Relaxed structures from a DFT study of these cases:
- interstitial Al in AuAl (P21/m)
- Al on Au's site paired with interstitial Au in AuAl (P21/m)
- Al on Au's site in AuAl (P21/m)
- Au vacancy in AuAl (P21/m)
- Al vacancy in AuAl (P21/m)
- Au on Al's site in AuAl (P21/m)

They can include metastable forms and reference structures, such as a clean host or a free molecule. Learned potentials proposed many of the starting structures, and made any amorphous part.

A periodic cell (Al48Au49), relaxed in r2SCAN:
97
Lattice="12.6613 0 0.0009 0.4934 0 -12.6877 6.084 10.2602 6.3443" pbc="T T T"
Al 13.543 0.83 -11.558
Al 7.315 0.819 -11.52
Al 3.949 2.559 -10.562
Al 10.253 2.559 -10.62
Au 11.826 0.834 -9.547
Au 7.887 2.545 -9.476
Au 14.195 2.554 -9.499
Au 5.525 4.278 -9.5
Au 11.825 4.277 -9.521
Au 5.527 0.873 -9.449
Al 3.103 0.848 -8.36
Al 9.479 0.841 -8.381
Al 3.12 4.268 -8.374
Al 9.458 4.294 -8.423
Al 12.436 2.56 -7.508
Al 6.135 6 -7.494
Al 12.402 6.055 -7.489
Al 6.136 2.586 -7.446
Au 2.191 2.567 -6.457
Au 8.568 2.602 -6.468
Au 8.552 6.007 -6.515
Au 14.857 6.036 -6.507
Au 14.884 9.384 -6.503
Au 4.626 0.79 -6.26
Au 10.922 4.291 -6.255
Au 8.492 9.286 -6.264
Au 10.933 0.86 -6.224
Au 4.609 4.315 -6.235
Au 17.246 7.654 -6.186
Au 10.938 7.777 -6.205
Al 7.118 0.841 -5.298
Al 13.307 4.37 -5.332
Al 13.326 0.862 -5.236
Al 7.055 4.303 -5.214
Al 6.962 7.56 -5.154
Al 13.346 7.729 -5.223
Al 3.815 2.527 -4.474
Al 10.063 2.555 -4.293
Al 9.953 6.022 -4.329
Al 16.315 6.004 -4.318
Al 16.304 9.402 -4.31
Al 10.037 9.413 -4.192
Au 5.495 0.698 -3.365
Au 13.908 2.787 -3.387
Au 7.684 2.583 -3.167
Au 5.315 4.322 -3.244
Au 11.555 4.354 -3.216
Au 13.921 6.004 -3.215
Au 5.243 7.718 -3.163
Au 11.591 7.666 -3.192
Au 7.629 9.394 -3.176
Au 11.685 0.84 -3.124
Au 7.64 6.005 -3.105
Au 13.953 9.419 -3.144
Al 9.253 0.861 -2.067
Al 9.249 4.276 -2.063
Al 15.533 7.694 -2.077
Au 3.655 2.146 -2.007
Al 2.921 4.534 -2.04
Al 9.234 7.703 -2.015
Al 1.62 0.768 -1.738
Al 5.993 2.497 -1.082
Al 12.176 2.649 -1.149
Al 5.86 5.916 -1.143
Al 12.189 6.011 -1.128
Al 12.237 9.335 -1.135
Al 5.873 9.411 -1.149
Au 8.326 2.566 -0.093
Au 8.306 5.933 -0.147
Au 14.615 6.008 -0.124
Au 8.276 9.398 -0.107
Au 14.658 9.35 -0.123
Au 10.675 0.846 0.109
Au 1.851 2.666 0.107
Au 10.669 4.299 0.138
Au 17.017 7.668 0.079
Au 4.368 4.262 0.176
Au 10.672 7.719 0.162
Au 4.398 0.745 0.279
Al 6.74 7.587 1.01
Al 6.787 4.269 1.173
Al 13.036 4.408 1.179
Al 13.104 7.687 1.153
Al 16.046 5.927 2.047
Al 16.17 9.395 2.034
Al 9.755 6.012 2.053
Al 9.727 9.45 2.09
Au 7.351 9.185 2.988
Au 5.001 7.605 3.103
Au 11.351 7.745 3.15
Au 7.406 6.023 3.186
Au 13.694 5.989 3.226
Au 13.839 9.34 3.174
Al 15.372 7.658 4.277
Al 9.009 7.764 4.321
Al 5.58 9.284 5.207
Al 11.983 9.455 5.172

A periodic cell (Al48Au49), relaxed in r2SCAN:
97
Lattice="12.6613 0 0.0009 0.4934 0 -12.6877 6.084 10.2602 6.3443" pbc="T T T"
Al 7.347 0.82 -11.597
Al 13.55 0.823 -11.641
Al 4.066 2.565 -10.848
Al 10.337 2.565 -10.639
Au 5.677 0.766 -9.656
Au 14.1 2.567 -9.735
Au 5.676 4.364 -9.655
Au 11.856 0.783 -9.519
Au 7.963 2.565 -9.52
Au 11.855 4.349 -9.519
Al 9.512 0.869 -8.399
Au 3.974 2.563 -8.385
Al 9.511 4.262 -8.399
Al 2.37 0.706 -8.042
Al 15.04 4.427 -8.042
Al 12.478 2.566 -7.495
Al 6.125 5.912 -7.492
Al 12.437 6.058 -7.451
Al 6.267 2.565 -7.428
Au 8.555 5.95 -6.491
Au 8.521 9.382 -6.468
Au 14.895 9.359 -6.511
Au 8.569 2.565 -6.406
Au 4.577 0.793 -6.168
Au 10.934 0.855 -6.223
Au 4.578 4.337 -6.169
Au 10.933 4.277 -6.223
Au 14.819 6.158 -6.242
Au 17.276 7.645 -6.23
Au 10.897 7.741 -6.17
Au 2.097 2.567 -6.142
Al 7.005 7.614 -5.285
Al 13.278 0.75 -5.175
Al 7.013 0.833 -5.171
Al 7.013 4.298 -5.171
Al 13.277 4.382 -5.174
Al 13.27 7.842 -5.138
Al 10.017 2.566 -4.262
Al 9.992 6.011 -4.299
Al 16.33 9.387 -4.33
Al 9.97 9.456 -4.257
Al 3.735 2.565 -4.19
Al 16.386 5.953 -4.211
Au 7.596 9.297 -3.31
Au 11.58 0.831 -3.182
Au 13.954 2.565 -3.158
Au 11.58 4.3 -3.182
Au 7.634 6.021 -3.152
Au 5.258 7.709 -3.205
Au 5.296 0.873 -3.11
Au 7.644 2.565 -3.131
Au 5.296 4.258 -3.11
Au 13.957 6.018 -3.15
Au 11.567 7.741 -3.149
Au 14.029 9.375 -3.108
Al 9.212 0.828 -2.068
Al 9.211 4.303 -2.068
Al 2.862 0.844 -2.019
Al 2.862 4.287 -2.019
Al 15.598 7.686 -2.029
Al 9.217 7.76 -2.042
Al 12.187 2.566 -1.184
Al 5.891 6.042 -1.151
Al 5.893 2.566 -1.072
Al 12.187 6.02 -1.148
Al 5.859 9.333 -1.107
Al 12.209 9.479 -1.147
Au 8.318 6.033 -0.168
Au 1.94 2.566 -0.123
Au 8.323 2.566 -0.12
Au 14.605 6.01 -0.124
Au 14.639 9.441 -0.147
Au 4.372 0.786 0.103
Au 10.675 0.855 0.088
Au 4.372 4.345 0.103
Au 10.675 4.277 0.088
Au 10.699 7.747 0.113
Au 8.242 9.233 0.102
Au 16.981 7.65 0.175
Al 13.056 4.309 1.046
Al 6.853 4.311 1.091
Al 13.089 7.777 1.059
Al 6.693 7.549 1.206
Al 9.751 6.004 2.013
Al 16.076 9.38 2.046
Al 16.054 5.936 2.088
Al 9.809 9.438 2.133
Au 13.679 6.093 3.034
Au 11.342 7.682 3.14
Au 7.451 6.016 3.236
Au 4.99 7.651 3.194
Au 7.379 9.374 3.193
Au 13.718 9.371 3.193
Al 15.301 7.632 4.303
Al 9.02 7.705 4.314
Al 11.975 9.349 5.194
Al 5.61 9.372 5.195
